Relaxed point defects in Sc2Ni2In (Cmmm)

Each is one defect in a periodic cell, named by the atoms that it adds and removes. Nearby atoms may have rearranged, and its site needn't be the most stable one. Unless it was free, the lattice is the bulk crystal's, which may come from another functional.

One Sc vacancy (In12Ni24Sc23), relaxed in r2SCAN:
59
Lattice="-5.5974 6.9011 6.743 5.5974 6.9011 6.743 0 27.6045 13.486" pbc="T T T"
In -0.08 6.927 5.033
Ni -0.074 9.605 5
Sc 1.78 8.848 6.718
Sc -1.96 8.917 6.719
Sc -0.05 11.814 6.726
Ni 3.86 9.558 8.063
Ni -0.041 9.595 8.442
Ni 1.9 11.066 8.367
In 1.818 13.805 8.437
Ni -3.711 9.628 8.464
Ni -1.861 11.132 8.522
In -1.797 13.828 8.497
Sc 0.046 11.838 10.134
Sc 3.748 11.804 10.051
Sc -3.772 11.853 10.13
Sc 3.649 15.772 10.106
Sc -3.635 15.786 10.196
Sc 0.052 15.85 10.253
Ni 3.651 18.004 11.721
Ni -3.713 17.974 11.813
In 0.074 20.71 11.798
Ni 0.035 23.393 11.774
In -1.725 13.839 11.882
In 1.772 13.832 11.871
Ni 0.149 17.97 11.963
Ni -1.738 16.495 12.074
Ni 0.338 16.003 13.398
Sc -1.865 18.82 13.459
Sc 1.956 18.782 13.521
Sc -1.846 22.653 13.486
Sc 1.877 22.662 13.523
Sc 0.019 25.554 13.512
Ni 0.039 18.006 15.014
Ni -3.759 23.415 15.142
In -1.805 27.619 15.106
In 1.772 27.65 15.125
In 0.015 20.711 15.199
Ni 3.768 23.409 15.195
Ni -1.895 24.904 15.186
Ni 1.899 24.911 15.227
Ni 0.008 23.398 15.257
Sc -3.776 25.698 16.831
Sc -3.644 29.606 16.768
Sc -0.045 29.61 16.769
Sc 3.806 25.599 16.934
Sc -0.017 25.651 16.863
Sc 3.714 29.546 16.876
In -1.881 27.627 18.516
In 1.822 27.605 18.526
Ni 1.844 30.314 18.538
Ni -3.699 31.806 18.547
Ni 3.737 31.808 18.55
Ni -1.865 30.303 18.569
Ni -0.032 31.828 18.569
Sc -0.009 29.554 20.224
Sc -1.905 32.59 20.243
Sc 1.869 32.591 20.21
Ni 0.001 31.834 21.883
In -0.045 34.53 21.913

One Ni vacancy (In12Ni23Sc24), relaxed in r2SCAN:
59
Lattice="-5.5974 6.9011 6.743 5.5974 6.9011 6.743 0 27.6045 13.486" pbc="T T T"
In 0 6.908 5.08
Ni 0 9.613 5.12
Sc -1.924 8.87 6.775
Sc 1.924 8.87 6.775
Sc 0 11.859 6.774
Ni -3.887 9.648 8.429
Ni 0 9.621 8.429
Ni 3.887 9.648 8.429
Ni -1.926 11.084 8.429
Ni 1.926 11.084 8.429
In -1.956 13.783 8.429
In 1.956 13.783 8.429
Sc -3.81 11.812 10.109
Sc 3.81 11.812 10.109
Sc 0 11.859 10.083
Sc 0 15.717 10.08
Sc -3.757 15.768 10.128
Sc 3.757 15.768 10.128
Ni 0 18 11.709
Ni 0 23.415 11.738
In -1.899 13.791 11.764
In 1.899 13.791 11.764
Ni -1.85 16.497 11.771
Ni 1.85 16.497 11.771
In 0 20.711 11.777
Ni -3.713 18.004 11.851
Ni 3.713 18.004 11.851
Sc 0 15.699 13.425
Sc 0 25.649 13.447
Sc -1.787 18.713 13.492
Sc 1.787 18.713 13.492
Sc -1.84 22.669 13.472
Sc 1.84 22.669 13.472
In 0 20.738 15.172
Ni -3.712 23.403 15.172
Ni 0 23.417 15.172
Ni 3.712 23.403 15.172
Ni -1.845 24.921 15.172
Ni 1.845 24.921 15.172
In -1.8 27.609 15.172
In 1.8 27.609 15.172
Sc -3.705 25.669 16.845
Sc 3.705 25.669 16.845
Sc -3.673 29.574 16.826
Sc 3.673 29.574 16.826
Sc 0 25.649 16.897
Sc 0 29.501 16.918
Ni -3.713 31.807 18.493
Ni 3.713 31.807 18.493
In -1.899 27.594 18.58
In 1.899 27.594 18.58
Ni -1.85 30.299 18.573
Ni 1.85 30.299 18.573
Ni 0 31.803 18.634
Sc -1.893 32.57 20.241
Sc 1.893 32.57 20.241
Sc 0 29.519 20.264
Ni 0 31.808 21.915
In 0 34.522 21.915

One In vacancy (In11Ni24Sc24), relaxed in r2SCAN:
59
Lattice="-5.5974 6.9011 6.743 5.5974 6.9011 6.743 0 27.6045 13.486" pbc="T T T"
In -0.015 6.901 5.058
Ni 0.001 9.604 5.051
Sc -1.862 8.847 6.749
Sc 1.866 8.847 6.736
Sc 0.017 11.854 6.734
Ni 0.015 9.581 8.429
Ni 3.716 9.581 8.429
Ni -3.732 9.758 8.429
Ni -1.825 11.098 8.429
Ni 1.866 11.098 8.429
In -1.84 13.802 8.429
In 1.866 13.802 8.429
Sc -3.732 11.879 10.119
Sc 0.017 11.854 10.124
Sc 3.715 11.854 10.124
Sc -3.732 15.726 10.119
Sc 0.017 15.751 10.124
Sc 3.715 15.751 10.124
Ni -3.732 18.017 11.739
In -1.851 13.802 11.802
In 1.866 13.802 11.804
Ni -1.867 16.505 11.794
Ni 0.001 18.001 11.807
Ni 3.731 18.001 11.807
In -0.015 20.703 11.799
Ni 0.001 23.406 11.807
Ni 1.866 16.488 11.861
Sc -0.004 15.748 13.492
Sc -1.883 18.755 13.477
Sc 1.866 18.78 13.482
Sc 1.866 22.627 13.482
Sc -1.883 22.652 13.477
Sc -0.004 25.659 13.492
Ni -0.041 17.999 15.172
In -0.026 20.703 15.172
Ni -3.732 23.407 15.172
Ni -0.041 23.408 15.172
Ni 3.773 23.408 15.172
Ni 1.866 24.748 15.172
Ni -1.881 24.924 15.172
In -1.862 27.604 15.172
Sc -3.732 25.659 16.865
Sc -0.004 25.659 16.852
Sc 3.735 25.659 16.852
Sc -3.732 29.55 16.865
Sc -0.004 29.55 16.852
Sc 3.735 29.55 16.852
In -1.851 27.604 18.542
In 1.866 27.604 18.539
Ni -1.867 30.307 18.55
Ni 1.866 30.29 18.482
Ni 0.001 31.803 18.537
Ni 3.731 31.803 18.537
Ni -3.732 31.82 18.604
Sc 0.017 29.553 20.22
Sc -1.862 32.56 20.235
Sc 1.866 32.56 20.222
Ni 0.015 31.825 21.915
In -0.004 34.506 21.915
